Relaxed structures: Pm-3m NbRh3(100) on I-42d CuAlTe2(001)

5 cells of NbRh3(100) on 2 of CuAlTe2(001), with [02-1] along [110]; the film is strained by −1.4% and −1.4% in the plane and +1.5% along its normal. The learned potential PET-MAD placed the film on the substrate, for up to three pairs of terminations. DFT then relaxed up to 6 Å on each side of the interface, with the rest of the substrate held and the rest of the film rigid, and the same atoms of each slab alone.

The interface (14 Al, 14 Cu, 15 Nb, 45 Rh and 28 Te atoms), relaxed in r2SCAN+rVV10:
116
Lattice="6.0173 6.0173 0 -6.0173 6.0173 0 0 0 44.8" pbc="T T F"
Te -1.604 4.869 6.575
Te 4.414 4.869 6.575
Cu -2.387 3.642 8.573
Cu 3.63 3.642 8.573
Al -0.543 5.573 8.667
Al 5.474 5.573 8.667
Te -1.598 1.603 9.936
Te -4.499 4.511 9.894
Te 1.518 4.511 9.894
Te -1.598 7.62 9.936
Al 0.026 3.001 11.441
Cu -3.025 6.016 11.393
Cu 2.993 6.016 11.393
Al 0.026 9.018 11.441
Te -1.504 4.566 12.923
Te 4.513 4.566 12.923
Te -4.513 7.468 12.923
Te 1.504 7.468 12.923
Cu 0 0 14.418
Al -3.009 3.009 14.418
Al 3.009 3.009 14.418
Cu 0 6.017 14.418
Te -1.451 1.504 15.913
Te 1.451 4.513 15.913
Te -1.451 7.522 15.913
Te 1.451 10.53 15.913
Cu 0 3.009 17.408
Al -3.009 6.017 17.408
Al 3.009 6.017 17.408
Cu 0 9.026 17.408
Te 1.504 1.558 18.903
Te -1.504 4.459 18.903
Te 1.504 7.575 18.903
Te -1.504 10.477 18.903
Al 0 0 20.398
Cu -3.009 3.009 20.398
Cu 3.009 3.009 20.398
Al 0 6.017 20.398
Te -4.459 4.513 21.893
Te 1.558 4.513 21.893
Te -1.558 7.522 21.893
Te 4.459 7.522 21.893
Cu -3.073 6.039 23.339
Al 0.023 3.026 23.388
Cu 2.919 6.04 23.414
Al 0.008 9.037 23.431
Te -1.487 4.626 24.8
Te 4.478 4.609 24.883
Te -4.441 7.51 24.894
Te 1.562 7.593 24.928
Al -2.315 8.533 26.493
Cu -0.205 0.788 26.658
Cu -0.229 6.867 26.665
Te 1.322 4.526 26.786
Te 1.286 10.4 26.865
Al -1.444 3.096 26.967
Rh 0.568 2.591 28.487
Rh 3.002 3.798 28.601
Rh -0.652 5.024 28.57
Rh -4.228 6.242 28.611
Rh 1.77 6.237 28.63
Rh 4.168 7.333 28.614
Rh -1.841 7.413 28.612
Rh 0.534 8.572 28.582
Rh -0.65 11.025 28.582
Rh -3.042 3.782 28.666
Nb -0.048 0.774 30.433
Nb 1.142 4.409 30.422
Nb -2.464 5.623 30.448
Rh -1.218 3.17 30.471
Rh 3.548 5.59 30.509
Rh -0.036 6.799 30.523
Rh -3.654 8.043 30.495
Nb 2.364 8.039 30.483
Nb -1.227 9.175 30.454
Rh 1.127 10.424 30.496
Rh -3.055 3.797 32.436
Rh -0.645 4.984 32.449
Rh -4.266 6.21 32.437
Rh 0.563 2.596 32.461
Rh 2.964 3.8 32.464
Rh 1.754 6.194 32.462
Rh -1.849 7.405 32.456
Rh 4.174 7.404 32.454
Rh 0.56 8.616 32.451
Rh -0.65 11.022 32.456
Nb -0.047 0.788 34.36
Rh -1.248 3.193 34.394
Nb 1.157 4.398 34.36
Nb -2.454 5.602 34.36
Rh 3.566 5.6 34.394
Rh -0.045 6.803 34.394
Rh -3.655 8.007 34.394
Nb 2.36 8.008 34.36
Nb -1.25 9.212 34.36
Rh 1.159 10.414 34.394
Rh 0.556 2.591 36.367
Rh -3.055 3.794 36.367
Rh 2.961 3.794 36.366
Rh -0.649 4.998 36.366
Rh -4.26 6.201 36.366
Rh 1.759 6.201 36.367
Rh -1.851 7.404 36.367
Rh 4.165 7.405 36.366
Rh 0.554 8.608 36.366
Rh -0.648 11.015 36.367
Nb -0.046 0.79 38.237
Rh -1.247 3.191 38.244
Nb 1.158 4.4 38.237
Nb -2.453 5.603 38.237
Rh 3.567 5.598 38.244
Rh -0.043 6.801 38.244
Rh -3.654 8.005 38.244
Nb 2.361 8.01 38.237
Nb -1.249 9.214 38.237
Rh 1.16 10.412 38.244

The strained slab of Pm-3m NbRh3(100) alone (15 Nb and 45 Rh atoms), relaxed in r2SCAN+rVV10:
60
Lattice="6.0173 6.0173 0 -6.0173 6.0173 0 0 0 23.04" pbc="T T F"
Rh 0.544 2.578 6.703
Rh -3.067 3.781 6.703
Rh 2.95 3.781 6.703
Rh -0.66 4.985 6.703
Rh -4.27 6.188 6.703
Rh 1.747 6.188 6.703
Rh -1.863 7.392 6.703
Rh 4.154 7.392 6.703
Rh 0.543 8.595 6.703
Rh -0.66 11.002 6.703
Nb -0.058 0.773 8.469
Nb 1.145 4.383 8.469
Nb -2.465 5.587 8.469
Nb 2.349 7.994 8.469
Nb -1.262 9.197 8.469
Rh -1.262 3.18 8.583
Rh 3.552 5.587 8.583
Rh -0.058 6.79 8.583
Rh -3.669 7.994 8.583
Rh 1.145 10.401 8.583
Rh 0.544 2.578 10.516
Rh -3.067 3.781 10.516
Rh 2.95 3.781 10.516
Rh -0.66 4.985 10.516
Rh -4.271 6.188 10.516
Rh 1.747 6.188 10.516
Rh -1.863 7.392 10.516
Rh 4.154 7.392 10.516
Rh 0.543 8.595 10.516
Rh -0.66 11.002 10.516
Nb -0.059 0.774 12.424
Nb 1.144 4.384 12.424
Nb -2.466 5.588 12.424
Nb 2.348 7.995 12.424
Nb -1.263 9.198 12.424
Rh -1.261 3.179 12.459
Rh 3.553 5.586 12.459
Rh -0.057 6.79 12.459
Rh -3.668 7.993 12.459
Rh 1.146 10.4 12.459
Rh 0.543 2.576 14.431
Rh -3.067 3.78 14.431
Rh 2.949 3.78 14.431
Rh -0.662 4.984 14.431
Rh -4.272 6.187 14.431
Rh 1.747 6.187 14.431
Rh -1.864 7.39 14.431
Rh 4.152 7.391 14.431
Rh 0.542 8.594 14.431
Rh -0.66 11.001 14.431
Nb -0.058 0.775 16.301
Rh -1.259 3.177 16.309
Nb 1.145 4.386 16.301
Nb -2.465 5.589 16.301
Rh 3.555 5.584 16.309
Rh -0.056 6.787 16.309
Rh -3.666 7.991 16.309
Nb 2.349 7.996 16.301
Nb -1.262 9.2 16.301
Rh 1.148 10.398 16.309

The interface (14 Al, 14 Cu, 15 Nb, 45 Rh and 28 Te atoms), relaxed in r2SCAN+rVV10:
116
Lattice="6.0173 6.0173 0 -6.0173 6.0173 0 0 0 46.08" pbc="T T F"
Te -1.604 4.869 7.12
Te 4.414 4.869 7.12
Cu -2.387 3.642 9.118
Cu 3.63 3.642 9.118
Al -0.543 5.573 9.213
Al 5.474 5.573 9.213
Te -4.499 4.511 10.439
Te 1.518 4.511 10.439
Te -1.598 1.603 10.481
Te -1.598 7.62 10.481
Cu -3.025 6.016 11.938
Cu 2.993 6.016 11.938
Al 0.026 3.001 11.986
Al 0.026 9.018 11.986
Te -1.504 4.566 13.468
Te 4.513 4.566 13.468
Te -4.513 7.468 13.468
Te 1.504 7.468 13.468
Cu 0 0 14.963
Al -3.009 3.009 14.963
Al 3.009 3.009 14.963
Cu 0 6.017 14.963
Te -1.451 1.504 16.458
Te 1.451 4.513 16.458
Te -1.451 7.522 16.458
Te 1.451 10.53 16.458
Cu 0 3.009 17.953
Al -3.009 6.017 17.953
Al 3.009 6.017 17.953
Cu 0 9.026 17.953
Te 1.504 1.558 19.448
Te -1.504 4.459 19.448
Te 1.504 7.575 19.448
Te -1.504 10.477 19.448
Al 0 0 20.943
Cu -3.009 3.009 20.943
Cu 3.009 3.009 20.943
Al 0 6.017 20.943
Te -4.459 4.513 22.438
Te 1.558 4.513 22.438
Te -1.558 7.522 22.438
Te 4.459 7.522 22.438
Al 0.038 3.002 23.941
Cu 2.923 6.052 23.907
Al -0.025 9.108 23.95
Cu -3.049 6.003 23.953
Te -1.589 4.425 25.391
Te 4.489 4.7 25.405
Te 1.449 7.485 25.436
Te -4.39 7.566 25.49
Al 3.614 8.361 26.971
Al -2.319 8.796 27.087
Cu -0.144 0.856 27.309
Te 1.141 4.517 27.423
Cu -0.348 7.022 27.361
Te 1.326 10.46 27.441
Rh 4.161 7.511 29.199
Rh 2.944 3.832 29.305
Rh -4.261 6.269 29.347
Rh 0.517 8.694 29.322
Nb 0.508 2.617 29.4
Rh -0.639 5.115 29.364
Nb 1.806 6.388 29.398
Nb -1.889 7.451 29.448
Nb -0.759 11.112 29.383
Nb -2.965 3.871 29.495
Rh 3.534 5.693 31.235
Rh -1.275 9.298 31.249
Rh -0.076 0.83 31.258
Rh -1.203 3.254 31.278
Rh 1.156 4.497 31.256
Rh -2.462 5.673 31.292
Rh -0.037 6.899 31.267
Rh -3.71 8.094 31.263
Rh 2.366 8.112 31.266
Rh 1.122 10.495 31.253
Rh 2.948 3.883 33.234
Rh -0.65 5.084 33.249
Rh -4.279 6.279 33.243
Rh 4.159 7.485 33.235
Rh 0.546 8.697 33.239
Nb 0.552 2.675 33.277
Nb -3.068 3.88 33.281
Nb 1.746 6.284 33.277
Nb -1.863 7.494 33.275
Nb -0.663 11.094 33.273
Rh -0.058 0.87 35.188
Rh -1.261 3.277 35.188
Rh 1.146 4.481 35.188
Rh -2.465 5.684 35.188
Rh 3.553 5.684 35.188
Rh -0.058 6.888 35.188
Rh -3.668 8.091 35.188
Rh 2.349 8.091 35.188
Rh -1.261 9.294 35.188
Rh 1.146 10.498 35.188
Rh 2.952 3.879 37.149
Rh -0.658 5.082 37.149
Rh -4.268 6.286 37.149
Rh 4.156 7.489 37.149
Rh 0.545 8.693 37.149
Nb 0.544 2.676 37.187
Nb -3.067 3.879 37.187
Nb 1.747 6.286 37.187
Nb -1.863 7.49 37.187
Nb -0.66 11.1 37.187
Rh -0.055 0.871 38.981
Rh -1.258 3.277 38.981
Rh 1.149 4.481 38.981
Rh -2.462 5.685 38.981
Rh 3.556 5.684 38.981
Rh -0.054 6.887 38.981
Rh -3.665 8.091 38.981
Rh 2.352 8.092 38.981
Rh -1.258 9.295 38.981
Rh 1.149 10.497 38.981

The strained slab of Pm-3m NbRh3(100) alone (15 Nb and 45 Rh atoms), relaxed in r2SCAN+rVV10:
60
Lattice="6.0173 6.0173 0 -6.0173 6.0173 0 0 0 23.04" pbc="T T F"
Rh 2.943 3.868 6.666
Rh -0.667 5.071 6.666
Rh -4.278 6.275 6.666
Rh 4.146 7.478 6.666
Rh 0.536 8.682 6.666
Nb 0.536 2.665 6.775
Nb -3.075 3.869 6.775
Nb 1.739 6.276 6.775
Nb -1.871 7.479 6.775
Nb -0.668 11.089 6.775
Rh -0.066 0.86 8.591
Rh -1.269 3.267 8.591
Rh 1.138 4.47 8.591
Rh -2.473 5.673 8.591
Rh 3.545 5.673 8.591
Rh -0.066 6.877 8.591
Rh -3.676 8.08 8.591
Rh 2.341 8.08 8.591
Rh -1.269 9.284 8.591
Rh 1.138 10.487 8.591
Nb 0.536 2.665 10.606
Nb -3.075 3.868 10.606
Rh 2.943 3.868 10.572
Rh -0.668 5.072 10.572
Rh -4.278 6.275 10.572
Nb 1.739 6.275 10.606
Nb -1.871 7.479 10.606
Rh 4.146 7.479 10.572
Rh 0.536 8.682 10.572
Nb -0.668 11.089 10.606
Rh -0.066 0.86 12.515
Rh -1.269 3.267 12.515
Rh 1.138 4.47 12.515
Rh -2.473 5.673 12.515
Rh 3.545 5.674 12.515
Rh -0.066 6.877 12.515
Rh -3.676 8.081 12.515
Rh 2.341 8.08 12.515
Rh -1.269 9.284 12.515
Rh 1.138 10.488 12.515
Nb 0.536 2.665 14.514
Nb -3.075 3.868 14.514
Rh 2.944 3.868 14.476
Rh -0.666 5.072 14.476
Rh -4.277 6.275 14.476
Nb 1.739 6.275 14.514
Nb -1.871 7.479 14.514
Rh 4.148 7.479 14.476
Rh 0.537 8.682 14.476
Nb -0.668 11.089 14.514
Rh -0.063 0.86 16.308
Rh -1.266 3.266 16.308
Rh 1.141 4.471 16.308
Rh -2.47 5.674 16.308
Rh 3.548 5.673 16.308
Rh -0.063 6.876 16.308
Rh -3.673 8.08 16.308
Rh 2.344 8.081 16.308
Rh -1.266 9.285 16.308
Rh 1.141 10.487 16.308
